Relaxed structures from a DFT study of the reaction Si-O + H2O → Si-OH + H-O of one molecule with one Si-O bond in porous organosilicate glass (SiCOH) with two methyl groups to three Si (modelled as Si27C18O45H54)

They can include metastable forms, forms that only their symmetry keeps from distorting, and reference structures, such as a clean host or a free molecule. Many lattices were held, and may come from another functional. Learned potentials proposed many of the starting structures, and made any amorphous part.

A cell of the film after the reaction (18 C, 56 H, 46 O and 27 Si atoms), relaxed in r2SCAN+rVV10:
147
Lattice="13.1147 -0.3886 -0.0922 -0.3884 13.3201 0.3641 -0.1153 0.3827 12.5071" pbc="T T T"
H 11.333 2.641 0.029
O 10.425 0.131 0.15
Si 2.456 11.058 0.518
Si 11.212 12.342 0.544
Si 8.896 0.464 0.586
H 11.374 9.897 0.555
C 10.555 10.623 0.59
C 12.05 3.143 0.685
O 1.593 4.526 0.921
H 11.61 4.085 1.027
Si 2.698 5.7 1.09
H 7.284 4.138 1.214
H 5.552 10.181 1.241
Si 3.225 0.5 1.296
O 2.21 9.669 1.268
H 7.196 9.529 1.362
H 9.985 10.445 1.507
O 7.826 12.411 1.489
H 0.968 0.537 1.637
H 12.198 2.508 1.565
O 1.928 7.06 1.563
O 2.924 12.199 1.562
O 8.935 1.562 1.779
O 1.801 0.972 1.912
H 8.812 4.67 1.939
C 6.395 10.022 1.922
O 12.166 12.595 1.879
H 4.35 4.148 1.987
C 7.856 4.179 2.146
O 4.375 1.059 2.263
C 3.969 5.129 2.292
H 4.82 5.814 2.349
Si 2.061 8.472 2.349
Si 6.999 11.601 2.631
H 6.077 9.348 2.719
Si 8.125 2.498 2.834
H 7.302 4.801 2.856
H 4.401 8.086 2.925
H 1.295 2.409 3.038
O 5.772 12.529 3.148
O 6.696 1.795 3.173
O 0.683 8.749 3.176
Si 5.584 0.637 3.256
H 3.55 5.018 3.298
Si 11.929 12.088 3.425
C 3.517 8.42 3.474
O 12.312 10.518 3.504
O 10.364 12.282 3.733
O 0.921 2.564 3.923
H 11.045 6.181 3.947
H 3.731 9.407 3.895
O 7.966 11.28 3.904
O 8.985 2.604 4.207
H 3.348 7.716 4.294
Si 0.144 9.793 4.289
O -0.293 13.332 4.528
H 9.739 7.076 4.746
O 5.048 0.537 4.772
Si 0.94 1.224 4.838
Si 9.143 11.983 4.773
C 10.601 6.423 4.918
O 8.983 0.078 4.98
O 1.39 10.56 4.978
O 2.435 0.68 5.085
H 1.984 4.611 5.12
O 12.415 8.593 5.3
H 10.245 5.487 5.359
Si 9.283 1.606 5.46
Si 3.807 0.136 5.739
H 10.068 9.93 5.769
O 10.844 1.754 5.852
Si 11.849 7.235 5.993
C 9.692 10.887 6.143
C 2.108 4.755 6.197
O 3.348 11.825 6.196
O 0.282 1.623 6.263
H 2.861 5.53 6.377
O -0.001 6.638 6.379
H 3.809 8.881 6.357
Si 2.175 10.72 6.393
H 7.129 1.879 6.571
O 12.469 3.697 6.572
H 2.485 3.812 6.606
H 2.163 8.284 6.643
Si 12.148 2.107 6.747
H 10.505 11.359 6.708
H 8.871 10.682 6.837
C 8.174 2.009 6.874
C 2.874 9.083 6.887
Si 0.498 5.201 6.961
H 8.306 3.044 7.203
H 4.113 1.975 7.305
C 4.08 0.884 7.394
O 11.19 7.688 7.411
O 1.125 11.288 7.517
H 8.364 1.352 7.73
H 5.027 0.561 7.837
H 3.069 9.024 7.959
H 3.265 0.629 8.081
C 11.869 1.697 8.518
O 0.683 5.317 8.579
H 11.685 0.626 8.654
H 4.594 7.234 8.724
H 5.091 10.098 8.683
H 11.006 2.242 8.915
Si 11.675 8.084 8.913
O -0.217 9.535 8.913
Si 0.746 10.81 9.017
H 12.736 1.964 9.131
H 4.143 5.573 9.114
H 2.59 3.505 9.205
H 4.825 11.777 9.161
H 9.931 9.718 9.431
C 4.464 6.523 9.547
C 4.954 10.76 9.542
H 4.084 2.624 9.612
O 12.25 6.752 9.642
O 2.108 10.444 9.798
O -0.016 11.991 9.828
Si 0.437 6.206 9.908
H 9.413 8.075 9.852
C 10.261 8.767 9.86
C 3.211 3.134 10.026
H 5.443 6.371 10.014
H 5.87 10.737 10.141
O 1.736 7.137 10.168
O 1.635 0.751 10.42
H 3.567 3.995 10.603
Si 3.518 10.276 10.582
H 7.798 0.736 10.846
Si 3.25 7.19 10.764
H 10.546 8.942 10.901
O 3.631 8.737 11.081
Si 2.268 2.06 11.167
H 8.326 2.383 11.228
O 0.174 5.232 11.154
Si 0.274 12.84 11.176
C 7.847 1.488 11.641
O 12.005 12.982 11.726
O 1.021 2.845 11.839
H 6.819 1.748 11.917
O 3.488 11.24 11.898
O 3.302 6.351 12.154
H 9.773 10.825 12.247
O 3.291 1.525 12.325
O 0.961 11.902 12.308
Si 0.4 4.233 12.414

A cell of the film after the gas was taken out (18 C, 54 H, 45 O and 27 Si atoms), relaxed in r2SCAN+rVV10:
144
Lattice="13.1147 -0.3886 -0.0922 -0.3884 13.3201 0.3641 -0.1153 0.3827 12.5071" pbc="T T T"
O 3.155 1.016 0.187
O 9.488 12.99 0.34
C 10.582 10.342 0.375
H 11.523 9.788 0.457
Si 10.877 12.16 0.461
O 0.827 5.079 0.675
Si 2.085 11.057 0.697
H 11.474 2.888 1.014
Si 8.011 13.026 1.014
O 8.075 1.231 1.113
Si 2.269 5.657 1.155
H 9.925 10.017 1.19
O 1.707 9.615 1.292
H 6.369 3.726 1.515
H 8.039 4.321 1.477
Si 3.186 0.352 1.651
H 3.427 3.573 1.703
O 1.966 7.052 1.913
O 2.529 12.074 1.88
O 11.616 12.553 1.863
C 7.306 3.777 2.08
O 4.642 0.585 2.296
C 3.142 4.474 2.257
H 4.521 8.752 2.254
O 8.04 12.061 2.33
Si 7.91 2.09 2.482
Si 2.104 8.556 2.462
O 2.074 1.058 2.585
H 6.795 9.28 2.563
H 4.053 4.915 2.674
H 7.121 4.353 2.992
H 2.494 4.161 3.083
C 3.808 8.879 3.076
O 12.713 10.586 3.214
O 9.334 2.136 3.263
Si 11.897 11.984 3.343
Si 5.638 0.272 3.531
O 6.859 1.324 3.475
H 8.276 9.218 3.531
C 7.251 9.605 3.501
H 3.919 9.899 3.46
O 0.988 8.732 3.633
Si 7.297 11.436 3.637
O 5.795 12.072 3.739
O 0.021 0.12 3.934
H 4.088 8.18 3.871
Si 1.295 1.106 3.996
H 11.378 6.336 3.99
O 10.53 11.703 4.145
O 0.77 2.602 4.314
H 6.693 9.154 4.327
Si 0.292 9.983 4.379
Si 9.925 2.053 4.778
O 11.36 2.808 4.761
H 9.939 7.045 4.753
O 4.89 0.457 4.942
C 10.891 6.541 4.95
H 2.796 6.199 4.991
O 8.087 11.878 4.989
O 10.176 0.507 5.205
O 2.268 0.656 5.197
O 1.419 10.835 5.173
O 12.298 9.008 5.303
Si 12.86 2.774 5.375
H 10.683 5.577 5.422
Si 9.626 12.224 5.398
H 8.614 3.908 5.717
O 0.15 4.7 5.773
H 3.107 4.75 5.949
Si 3.642 0.265 5.959
H 7.808 2.351 5.979
C 8.779 2.857 5.977
C 2.744 5.783 6.003
Si 11.974 7.578 6.011
H 2.472 8.433 6.326
O 0.29 7.239 6.415
Si 1.004 5.789 6.609
H 3.422 6.348 6.647
H 4.005 9.275 6.607
H 12.715 0.709 6.73
Si 2.088 10.805 6.657
O 3.158 12.021 6.758
C 12.961 1.76 6.913
C 2.96 9.204 6.927
H 10.021 10.306 6.88
H 9.184 2.822 6.993
C 10.113 11.393 6.962
H 3.888 2.372 7.21
H 11.16 11.614 7.198
H 0.853 2.188 7.436
O 11.245 7.914 7.426
C 3.882 1.304 7.453
H 12.269 2.142 7.672
O 0.867 11.049 7.712
H 9.499 11.737 7.8
H 4.835 1.067 7.939
H 2.932 8.874 7.97
H 3.079 1.123 8.176
O 0.962 5.42 8.199
H 4.784 10.21 8.886
Si 11.594 7.97 9.015
H 4.758 7.244 9.089
O 12.556 9.236 9.332
Si 0.528 10.796 9.27
O 12.372 6.603 9.417
H 2.66 3.552 9.633
H 4.472 5.569 9.577
Si 0.581 6.082 9.629
H 4.661 11.839 9.556
H 9.49 9.013 9.703
H 9.384 7.246 9.771
C 4.726 10.779 9.818
O -0.076 12.156 9.911
C 4.621 6.585 9.953
C 10.035 8.102 9.973
O 1.894 10.392 10.02
H 4.045 2.538 10.092
O 1.807 7.012 10.135
H 5.658 10.624 10.368
C 3.209 3.126 10.479
H 5.549 6.601 10.533
O 0.29 4.868 10.644
O 1.383 0.942 10.676
Si 3.286 10.273 10.841
Si 3.198 7.167 10.968
H 10.237 8.131 11.048
H 7.021 0.128 11.05
H 3.62 3.949 11.074
O 3.421 8.733 11.343
Si 0.042 12.981 11.296
Si 2.121 2.108 11.549
O 11.697 13.045 11.725
H 11.055 2.828 11.836
H 9.991 10.455 11.934
H 6.853 11.799 12.016
O 3.191 11.252 12.146
Si 0.1 4.339 12.177
O 0.992 2.985 12.309
O 3.09 6.319 12.349
C 6.634 12.829 12.317
H 10.85 4.512 12.361
O 0.674 12.028 12.445
C 11.46 3.611 12.485
H 5.624 12.847 12.742

A cell of the film with the gas or its products, at a minimum along the reaction's path (18 C, 56 H, 46 O and 27 Si atoms), relaxed in r2SCAN+rVV10:
147
Lattice="12.8993 0.5674 -0.1927 0.5635 13.8189 0.6323 -0.2116 0.6282 13.1266" pbc="T T T"
H 8.171 2.695 -0.011
O 0.898 2.873 0.34
H 3.956 0.432 0.538
O 10.324 6.782 0.588
C 7.644 2.078 0.725
O 1.122 12.394 0.723
Si 8.2 14.145 0.809
H 6.636 2.481 0.86
O 7.088 10.662 0.978
O 9.677 13.487 1.008
O 1.288 6.025 1.172
O 11.077 11.35 1.599
O 7.13 13.246 1.646
O 0.851 0.655 1.726
H 8.18 2.173 1.675
Si 0.556 2.235 1.778
H 4.394 11.773 1.852
O 11.9 3.107 1.956
Si 10.704 12.861 2.084
O 12.05 13.745 2.127
Si 10.583 6.715 2.188
H 1.186 8.931 2.232
Si 6.816 11.729 2.171
Si 0.767 12.986 2.194
Si 0.855 6.558 2.644
O 12.123 7.133 2.56
O 10.367 5.165 2.667
H 9.564 8.872 2.729
C 5.064 11.625 2.706
H 8.379 7.563 2.796
O 1.486 2.92 2.925
C 9.411 7.833 3.041
C 1.53 8.223 2.994
H 2.624 8.212 2.99
H 4.847 10.644 3.14
Si 11.192 3.89 3.197
H 2.395 11.486 3.267
O 7.846 11.367 3.381
C 1.391 11.851 3.495
H 4.84 12.387 3.459
H 7.284 2.781 3.632
H 0.73 10.983 3.58
O 10.046 12.832 3.555
O 1.421 5.474 3.727
H 5.684 2.114 4.001
O 10.195 2.9 3.981
H 1.196 8.583 3.971
Si 1.107 3.944 4.139
H 9.528 7.789 4.128
O 12.397 4.358 4.201
C 6.653 2.387 4.433
Si 8.794 12.201 4.411
H 12.63 1.16 4.517
H 11.953 7.907 4.467
H 1.417 12.345 4.469
H 11.948 13.752 4.841
H 2.372 0.579 4.99
O 7.891 13.431 4.982
H 6.481 3.199 5.148
Si 7.438 0.946 5.269
Si 10.423 1.912 5.274
O 11.89 8.402 5.298
H 10.064 10.322 5.376
O 1.927 3.577 5.465
O 9.012 1.199 5.584
C 12.302 14.493 5.561
H 3.897 1.097 5.732
C 9.443 11.14 5.755
C 2.838 0.901 5.928
H 12.277 7.827 5.97
H 8.627 10.711 6.344
H 10.061 11.742 6.43
H 12.61 13.979 6.477
Si 2.013 2.399 6.602
O 10.797 2.837 6.554
H 12.281 5.506 6.631
O 6.711 0.665 6.694
O 0.499 2.041 7.065
H 3.345 13.891 7.273
Si 12.043 3.254 7.503
C 12.159 5.088 7.636
H 8.041 3.322 7.805
O 2.812 3.026 7.865
H 11.25 5.515 8.071
Si 6.64 1.323 8.177
O 5.227 2.109 8.308
H 0.11 4.824 8.446
H 11.915 12.451 8.395
H 8.994 2.004 8.486
C 8.018 2.494 8.522
O 11.772 2.547 8.944
Si 3.876 2.641 9.029
H 10.298 12.457 9.126
C 11.336 12.776 9.264
H 11.359 13.871 9.296
H 4.557 4.959 9.419
H 7.885 2.916 9.525
O 3.256 1.43 9.926
O 7.241 13.903 9.863
C 4.215 4.133 10.052
H 9.507 5.851 10.317
Si 12.032 2.691 10.534
H 3.314 4.463 10.58
O 12.268 10.442 10.642
H 4.995 3.937 10.796
O 12.836 4.102 10.757
Si 12.039 12.061 10.797
H 8.475 7.098 11.028
H 9.771 3.433 11.142
H 7.398 9.129 11.075
O 0.1 0.94 11.246
H 9.942 1.677 11.3
C 9.165 6.284 11.262
O 0.573 12.162 11.373
Si 6.97 13.524 11.4
C 10.447 2.636 11.464
O 11.345 8.09 11.467
O 7.641 12.09 11.697
O 5.386 13.435 11.707
H 8.607 5.516 11.808
H 3.857 7.279 11.769
Si 12.332 9.326 11.814
O 1.258 5.585 11.936
H 5.873 9.488 11.896
Si 4.055 14.352 11.897
C 6.948 9.35 12.047
O 11.027 12.273 12.074
O 2.829 13.299 12.057
O 0.945 8.223 12.185
Si 0.156 4.444 12.263
Si 10.587 6.879 12.258
Si 1.236 13.312 12.289
O 7.624 14.678 12.349
H 10.611 2.739 12.544
O 11.652 5.676 12.514
H 4.492 2.296 12.646
C 3.627 1.63 12.738
H 7.096 8.486 12.703
H 2.733 2.255 12.829
Si 1.677 6.906 12.806
C 3.495 7.134 12.792
Si 7.687 10.865 12.766
O 9.249 10.604 13.142
H 3.998 6.256 13.209
O 11.828 10.04 13.2
Si 10.723 11.237 13.294
H 3.786 8.01 13.38

A cell of the film with the gas or its products, at a minimum along the reaction's path (18 C, 56 H, 46 O and 27 Si atoms), relaxed in r2SCAN+rVV10:
147
Lattice="12.8993 0.5674 -0.1927 0.5635 13.8189 0.6323 -0.2116 0.6282 13.1266" pbc="T T T"
H 8.214 2.731 -0.011
Si 7.66 0.368 0.199
O 0.842 2.967 0.481
O 10.185 6.672 0.5
H 3.912 0.463 0.605
C 7.694 2.124 0.736
H 6.691 2.535 0.883
O 1.221 12.3 0.874
O 7.029 10.73 0.998
O 9.689 13.503 1.035
O 1.966 6.138 1.184
O 11.055 11.338 1.622
O 0.822 0.67 1.749
H 8.243 2.224 1.678
O 7.136 13.313 1.674
Si 0.523 2.243 1.88
O 12.412 6.715 1.922
H 4.357 11.878 1.892
Si 10.782 6.693 2.016
O 11.879 3.111 2.11
Si 10.704 12.853 2.108
H 1.024 8.904 2.165
Si 6.786 11.802 2.193
O 12.066 13.71 2.158
Si 0.787 12.975 2.289
Si 1.058 6.494 2.488
O 10.393 5.26 2.718
H 10.53 9.034 2.697
C 5.036 11.733 2.739
H 8.987 8.175 2.755
O 1.476 2.866 3.043
C 10.057 8.084 2.964
C 1.258 8.24 3.004
H 4.811 10.761 3.189
Si 11.204 3.999 3.297
H 2.278 8.45 3.339
O 7.807 11.422 3.407
H 2.47 11.714 3.546
H 4.835 12.509 3.486
H 7.232 2.791 3.619
O 10.042 12.835 3.579
O 1.555 5.473 3.669
H 0.874 10.969 3.665
C 1.405 11.926 3.661
H 0.567 8.465 3.822
H 5.651 2.065 3.952
H 10.199 7.934 4.036
O 10.201 3.088 4.16
Si 1.165 3.994 4.175
O 12.439 4.525 4.253
C 6.592 2.388 4.409
Si 8.783 12.222 4.435
H 12.601 1.253 4.648
H 1.25 12.403 4.632
H 11.88 13.936 4.808
H 2.386 0.672 5.044
C 11.674 0.77 4.975
H 12.181 6.383 4.991
O 7.923 13.459 5.048
H 6.364 3.208 5.098
Si 7.41 1 5.301
O 12.192 7.309 5.286
H 9.989 10.279 5.322
Si 10.392 2.021 5.391
O 1.956 3.679 5.533
O 8.963 1.323 5.643
H 13.043 7.406 5.732
C 9.425 11.115 5.748
H 3.906 1.2 5.79
C 2.848 0.995 5.983
H 8.612 10.706 6.355
H 10.094 11.671 6.413
H 12.484 13.975 6.48
O 6.666 0.731 6.72
Si 2.01 2.485 6.659
O 10.777 2.853 6.729
O 0.482 2.132 7.069
H 11.973 5.635 7.064
H 3.361 13.983 7.327
Si 12.056 3.242 7.649
H 7.975 3.394 7.834
O 2.771 3.094 7.954
C 12.095 5.051 7.979
Si 6.598 1.375 8.21
O 5.167 2.122 8.363
H 8.935 2.093 8.537
H 12.071 12.502 8.473
C 7.953 2.573 8.557
H 0.133 4.774 8.658
H 11.278 5.332 8.653
O 11.913 2.407 9.042
Si 3.834 2.672 9.106
H 10.417 12.479 9.119
C 11.445 12.801 9.319
H 11.46 13.894 9.381
H 4.564 4.973 9.52
H 7.804 3.001 9.555
O 7.236 13.95 9.888
O 3.193 1.465 9.995
C 4.213 4.144 10.143
H 9.46 5.888 10.157
Si 12.076 2.625 10.639
H 3.32 4.479 10.682
O 12.261 10.421 10.689
H 4.994 3.925 10.879
H 8.425 7.099 10.922
Si 12.069 12.04 10.864
O 0.033 3.434 11.056
H 9.812 3.481 11.084
C 9.114 6.274 11.12
H 3.606 7.363 11.069
H 7.376 9.162 11.118
H 9.905 1.724 11.302
O 11.289 8.075 11.442
Si 6.966 13.577 11.426
O 0.046 0.855 11.461
C 10.436 2.669 11.469
O 0.605 12.089 11.515
H 8.55 5.483 11.624
O 7.082 0.899 11.74
O 7.612 12.131 11.716
O 5.385 13.513 11.746
Si 12.276 9.289 11.849
H 5.823 9.56 11.861
O 1.239 5.578 11.992
Si 4.032 14.387 11.96
C 6.886 9.402 12.067
O 11.009 12.258 12.103
O 2.842 13.295 12.13
Si 10.514 6.835 12.168
C 3.546 7.24 12.154
Si 0.145 4.437 12.315
O 0.874 8.187 12.272
O 11.59 5.639 12.415
H 4.203 6.413 12.441
Si 1.261 13.244 12.429
H 10.542 2.801 12.553
H 3.926 8.153 12.622
H 4.449 2.333 12.724
Si 1.825 6.934 12.697
H 6.988 8.542 12.735
C 3.587 1.662 12.805
Si 7.63 10.911 12.792
H 2.689 2.283 12.893
O 11.735 9.996 13.225
O 9.184 10.635 13.178
Si 10.673 11.227 13.318

A cell of the film with the gas or its products, at a minimum along the reaction's path (18 C, 56 H, 46 O and 27 Si atoms), relaxed in r2SCAN+rVV10:
147
Lattice="12.8993 0.5674 -0.1927 0.5635 13.8189 0.6323 -0.2116 0.6282 13.1266" pbc="T T T"
H 8.083 2.776 0.073
Si 7.501 0.407 0.211
O 11.835 9.394 0.292
O 0.732 2.841 0.44
O 9.869 6.639 0.488
H 3.821 0.543 0.64
C 7.516 2.154 0.774
O 0.969 12.42 0.822
H 6.509 2.569 0.874
O 6.923 10.74 1.032
O 9.527 13.543 1.07
O 2.143 5.942 1.289
H 8.012 2.229 1.748
O 10.888 11.393 1.722
O 6.965 13.34 1.657
H 4.2 11.858 1.802
O 0.71 0.641 1.871
Si 0.423 2.228 1.895
Si 10.433 6.7 2.024
O 12.046 6.919 1.995
O 11.779 3.113 2.092
H 12.484 7.774 2.133
Si 6.618 11.835 2.192
Si 10.527 12.917 2.17
O 11.888 13.775 2.225
Si 0.602 12.992 2.295
H 4.438 7.623 2.572
H 9.68 8.968 2.646
O 10.222 5.213 2.673
C 4.85 11.741 2.676
Si 2.246 6.52 2.798
O 1.319 7.885 2.825
H 8.418 7.767 2.92
O 1.388 2.912 3.006
C 9.495 7.948 2.995
H 4.633 10.769 3.132
H 4.596 5.981 3.216
Si 11.105 4.014 3.271
C 3.992 6.893 3.256
H 0.616 10.851 3.407
H 2.245 11.559 3.427
H 4.603 12.522 3.402
H 1.494 8.557 3.492
O 7.599 11.504 3.453
C 1.182 11.779 3.549
O 9.84 12.915 3.63
H 7.077 2.956 3.714
O 1.642 5.431 3.834
O 10.119 3.076 4.133
H 9.77 7.891 4.053
H 5.48 2.325 4.158
Si 1.062 3.979 4.198
O 12.339 4.566 4.197
H 4.067 7.288 4.274
C 6.475 2.573 4.543
Si 8.55 12.348 4.469
H 12.477 1.195 4.64
H 1.011 12.132 4.569
H 11.736 13.873 4.881
O 7.686 13.618 5.005
H 2.226 0.498 5.138
Si 7.264 1.107 5.33
H 6.36 3.382 5.272
Si 10.281 2.026 5.373
H 9.7 10.428 5.471
O 8.842 1.341 5.623
O 1.775 3.511 5.558
C 12.113 14.562 5.64
C 9.145 11.293 5.848
H 3.751 1.048 5.857
C 2.695 0.848 6.065
H 8.311 10.929 6.455
H 9.811 11.868 6.5
H 12.365 13.995 6.542
Si 1.855 2.355 6.704
O 10.654 2.884 6.697
O 6.557 0.78 6.756
H 12.233 5.527 6.782
O 0.344 1.992 7.171
H 3.213 13.856 7.431
Si 11.925 3.258 7.632
C 12.117 5.082 7.776
H 7.922 3.382 7.937
O 2.642 3.012 7.962
H 11.24 5.537 8.248
Si 6.492 1.397 8.259
O 5.09 2.195 8.413
H 11.9 12.287 8.528
H 8.856 2.038 8.591
C 7.885 2.539 8.635
H 0.094 4.771 8.572
O 11.64 2.549 9.069
Si 3.712 2.667 9.127
H 10.269 12.187 9.223
C 11.274 12.593 9.372
H 11.209 13.687 9.364
H 4.308 5.007 9.524
H 7.756 2.941 9.647
O 7.071 13.947 9.912
O 3.131 1.433 10.018
H 9.664 5.793 10.141
C 3.994 4.168 10.153
H 8.562 7.082 10.646
Si 11.921 2.711 10.652
H 3.079 4.463 10.677
H 4.777 4 10.9
O 12.705 4.134 10.86
O 12.299 10.394 10.91
C 9.175 6.25 11.006
H 3.344 7.431 11.013
Si 11.996 12.003 10.95
H 7.344 9.167 11.165
H 9.653 3.407 11.27
O 0.021 0.98 11.352
H 9.861 1.657 11.437
H 8.503 5.509 11.451
O 0.491 12.201 11.468
Si 6.846 13.584 11.461
C 10.346 2.627 11.596
O 11.236 8.097 11.62
O 6.955 0.936 11.745
O 7.529 12.156 11.759
O 5.276 13.483 11.826
H 5.765 9.554 11.86
Si 3.941 14.394 12.012
O 1.127 5.577 12.108
C 3.425 7.259 12.09
Si 12.229 9.281 12.091
C 6.823 9.411 12.096
Si 10.407 6.835 12.239
O 10.96 12.259 12.202
O 2.731 13.33 12.215
H 4.133 6.441 12.252
Si 0.005 4.452 12.389
Si 1.132 13.347 12.402
H 3.839 8.164 12.546
O 11.487 5.67 12.612
O 0.795 8.152 12.616
H 4.374 2.374 12.723
H 10.508 2.741 12.674
C 3.507 1.713 12.822
Si 1.787 6.883 12.828
H 6.922 8.558 12.774
Si 7.539 10.93 12.831
H 2.613 2.343 12.884
O 9.089 10.664 13.235
Si 10.57 11.259 13.425

A cell of the film after the reaction (18 C, 56 H, 46 O and 27 Si atoms), relaxed in r2SCAN+rVV10:
147
Lattice="12.8993 0.5674 -0.1927 0.5635 13.8189 0.6323 -0.2116 0.6282 13.1266" pbc="T T T"
H 8.183 2.741 0.187
Si 7.642 0.362 0.305
O 12.061 9.443 0.264
Si 10.95 10.652 0.337
O 0.886 2.896 0.475
H 3.968 0.538 0.608
O 10.048 6.837 0.589
O 1.117 12.495 0.802
C 7.652 2.1 0.898
H 6.641 2.495 1.037
O 7.077 10.678 1.078
O 2.069 6.059 1.249
O 9.668 13.495 1.159
H 12.874 8.612 1.692
O 7.103 13.275 1.723
H 7.344 6.107 1.845
O 11.107 11.387 1.762
O 0.866 0.684 1.886
H 8.178 2.169 1.856
Si 0.54 2.261 1.918
H 4.387 11.796 1.959
O 11.876 3.1 2.068
Si 9.725 6.625 2.18
H 7.592 7.821 2.248
Si 10.715 12.898 2.232
Si 6.808 11.759 2.263
Si 0.772 13.027 2.297
O 12.056 13.789 2.251
O 13.119 8.006 2.418
O 10.204 5.1 2.538
C 7.918 6.799 2.47
H 3.059 8.753 2.454
Si 1.699 6.732 2.687
C 5.061 11.65 2.81
H 11.466 7.785 3.025
O 1.444 2.976 3.064
O 10.494 7.712 3.098
Si 11.137 3.995 3.214
H 3.985 7.456 3.228
C 3.002 7.933 3.18
H 4.848 10.67 3.249
H 0.881 10.858 3.396
H 2.468 11.643 3.413
H 7.675 6.591 3.517
O 7.847 11.43 3.473
C 1.396 11.817 3.529
H 4.844 12.417 3.561
O 10.068 12.867 3.708
H 7.309 2.883 3.783
O 1.576 5.547 3.785
H 5.713 2.193 4.128
O 10.215 3.029 4.118
O 12.326 4.652 4.127
Si 1.056 4.083 4.201
H 2.785 8.37 4.16
Si 8.782 12.251 4.522
H 12.674 1.289 4.611
C 6.677 2.463 4.571
H 1.212 12.16 4.551
H 11.99 13.886 4.924
H 2.245 0.718 4.999
C 11.784 0.799 5.02
O 7.897 13.501 5.076
H 6.497 3.254 5.306
Si 7.475 1.008 5.373
Si 10.45 2.016 5.38
H 9.913 10.297 5.458
O 1.741 3.688 5.599
H 3.79 1.239 5.693
O 9.054 1.255 5.655
C 2.743 1.019 5.927
C 9.376 11.158 5.867
H 8.542 10.789 6.471
H 10.055 11.707 6.529
H 12.656 14.093 6.562
Si 1.937 2.486 6.691
O 10.788 2.913 6.688
O 6.779 0.7 6.807
H 12.278 5.603 6.81
H 3.294 13.987 7.248
O 0.472 2.094 7.271
Si 12.009 3.332 7.669
C 12.139 5.161 7.802
O 2.828 3.084 7.909
H 8.033 3.403 7.897
H 11.229 5.589 8.233
Si 6.666 1.381 8.276
O 5.232 2.135 8.358
H 11.888 12.457 8.539
H 8.997 2.122 8.632
C 8.008 2.59 8.63
H 0.083 4.885 8.629
O 11.692 2.636 9.109
Si 3.887 2.69 9.073
H 10.281 12.335 9.287
H 4.589 5.007 9.447
C 11.291 12.737 9.414
H 11.225 13.83 9.438
H 7.84 3.031 9.62
O 3.265 1.494 9.99
O 7.28 13.978 9.982
C 4.243 4.187 10.084
H 9.869 5.677 10.382
H 3.344 4.522 10.612
Si 11.971 2.757 10.696
H 5.022 3.99 10.829
H 8.673 6.907 10.821
O 12.363 10.49 10.846
Si 12.066 12.104 10.948
O 12.637 4.23 10.956
H 3.6 7.429 11.089
C 9.361 6.158 11.224
H 7.58 9.183 11.17
O 0.161 1.083 11.349
H 9.65 3.24 11.328
O 0.566 12.3 11.45
H 10.016 1.519 11.505
Si 6.996 13.601 11.516
C 10.417 2.529 11.649
O 11.296 8.182 11.616
H 8.764 5.399 11.741
O 7.094 0.93 11.837
H 5.979 9.529 11.838
O 7.659 12.164 11.826
O 5.407 13.525 11.803
Si 12.344 9.349 11.991
Si 4.071 14.439 11.975
O 1.289 5.58 12.054
C 7.035 9.4 12.094
C 3.584 7.265 12.17
O 11.077 12.302 12.244
O 2.846 13.385 12.151
H 4.256 6.432 12.397
Si 10.564 6.931 12.38
O 0.918 8.191 12.431
Si 1.251 13.432 12.377
Si 0.128 4.524 12.455
H 4.511 2.393 12.711
H 10.585 2.663 12.725
H 3.979 8.163 12.656
C 3.642 1.732 12.805
O 11.733 5.881 12.828
Si 1.887 6.92 12.768
H 7.132 8.535 12.758
H 2.751 2.362 12.894
Si 7.708 10.917 12.872
O 9.265 10.67 13.28
